Relaxed crystal structures

Co3Be2Si (P-3m1), relaxed in r2SCAN:
{"group": "P-3m1", "cell": {"a": 3.714, "c": 4.558}, "sites": [["Si", "1a", 0, 0, 0], ["Co", "1b", 0, 0, 0.5], ["Be", "2d", "1/3", "2/3", 0.3433], ["Co", "2d", "1/3", "2/3", 0.8316]]}

Sc2Co3Si (P63/mmc), no spin, relaxed in r2SCAN:
{"group": "P6_3/mmc", "cell": {"a": 4.982, "c": 7.418}, "sites": [["Sc", "4f", "1/3", "2/3", 0.5606], ["Si", "2a", 0, 0, 0], ["Co", "6h", 0.1702, 0.3404, 0.25]]}

LiCo3Si2 (P-3m1), relaxed in r2SCAN:
{"group": "P-3m1", "cell": {"a": 3.838, "c": 4.742}, "sites": [["Li", "1a", 0, 0, 0], ["Co", "1b", 0, 0, 0.5], ["Si", "2d", "1/3", "2/3", 0.3135], ["Co", "2d", "1/3", "2/3", 0.819]]}

Nb2Co3Si (P63/mmc), relaxed in r2SCAN:
{"group": "P6_3/mmc", "cell": {"a": 4.82, "c": 7.496}, "sites": [["Nb", "4f", "1/3", "2/3", 0.5608], ["Si", "2a", 0, 0, 0], ["Co", "6h", 0.1696, 0.3392, 0.25]]}

TiCo3Be2 (P-3m1), relaxed in r2SCAN:
{"group": "P-3m1", "cell": {"a": 3.842, "c": 4.673}, "sites": [["Ti", "1a", 0, 0, 0], ["Co", "1b", 0, 0, 0.5], ["Be", "2d", "1/3", "2/3", 0.3314], ["Co", "2d", "1/3", "2/3", 0.8132]]}

Co3BeAl2 (P-3m1), relaxed in r2SCAN:
{"group": "P-3m1", "cell": {"a": 3.89, "c": 4.777}, "sites": [["Be", "1a", 0, 0, 0], ["Co", "1b", 0, 0, 0.5], ["Al", "2d", "1/3", "2/3", 0.3277], ["Co", "2d", "1/3", "2/3", 0.8385]]}

Co3Sn2Ge (P6/mmm), relaxed in r2SCAN:
{"group": "P6/mmm", "cell": {"a": 5.078, "c": 4.366}, "sites": [["Ge", "1a", 0, 0, 0], ["Sn", "2d", "1/3", "2/3", 0.5], ["Co", "3f", 0.5, 0, 0]]}

CoSn (P6/mmm), relaxed in r2SCAN:
{"group": "P6/mmm", "cell": {"a": 5.246, "c": 4.194}, "sites": [["Sn", "1a", 0, 0, 0], ["Sn", "2d", "1/3", "2/3", 0.5], ["Co", "3f", 0.5, 0, 0]]}

Co3Be2Si (P-3m1), relaxed in PBEsol:
{"group": "P-3m1", "cell": {"a": 3.709, "c": 4.554}, "sites": [["Si", "1a", 0, 0, 0], ["Co", "1b", 0, 0, 0.5], ["Be", "2d", "1/3", "2/3", 0.3439], ["Co", "2d", "1/3", "2/3", 0.831]]}

VCo3Be2 (P-3m1), relaxed in PBEsol:
{"group": "P-3m1", "cell": {"a": 3.775, "c": 4.609}, "sites": [["V", "1a", 0, 0, 0], ["Co", "1b", 0, 0, 0.5], ["Be", "2d", "1/3", "2/3", 0.3368], ["Co", "2d", "1/3", "2/3", 0.8275]]}

Co3ZnAl2 (P-3m1), relaxed in r2SCAN:
{"group": "P-3m1", "cell": {"a": 3.996, "c": 4.899}, "sites": [["Zn", "1a", 0, 0, 0], ["Co", "1b", 0, 0, 0.5], ["Al", "2d", "1/3", "2/3", 0.3304], ["Co", "2d", "1/3", "2/3", 0.8293]]}

Co3Be2Ge (P-3m1), relaxed in r2SCAN:
{"group": "P-3m1", "cell": {"a": 3.773, "c": 4.656}, "sites": [["Ge", "1a", 0, 0, 0], ["Co", "1b", 0, 0, 0.5], ["Be", "2d", "1/3", "2/3", 0.3521], ["Co", "2d", "1/3", "2/3", 0.8266]]}

Co3Be2Si (Immm), relaxed in r2SCAN:
{"group": "Immm", "cell": {"a": 3.717, "b": 11.139, "c": 5.248}, "sites": [["Be", "2a", 0, 0, 0], ["Si", "4g", 0, 0.3349, 0], ["Be", "2c", 0.5, 0.5, 0], ["Be", "4h", 0, 0.3341, 0.5], ["Co", "4j", 0.5, 0, 0.2449], ["Co", "8l", 0, 0.1658, 0.2476]]}

Co3Be2Si (P-3m1), relaxed in r2SCAN:
{"group": "P-3m1", "cell": {"a": 3.718, "c": 9.098}, "sites": [["Be", "1a", 0, 0, 0], ["Si", "2d", "1/3", "2/3", 0.1708], ["Be", "2d", "1/3", "2/3", 0.6596], ["Be", "1b", 0, 0, 0.5], ["Co", "2c", 0, 0, 0.2508], ["Co", "2d", "1/3", "2/3", 0.4183], ["Co", "2d", "1/3", "2/3", 0.9173]]}
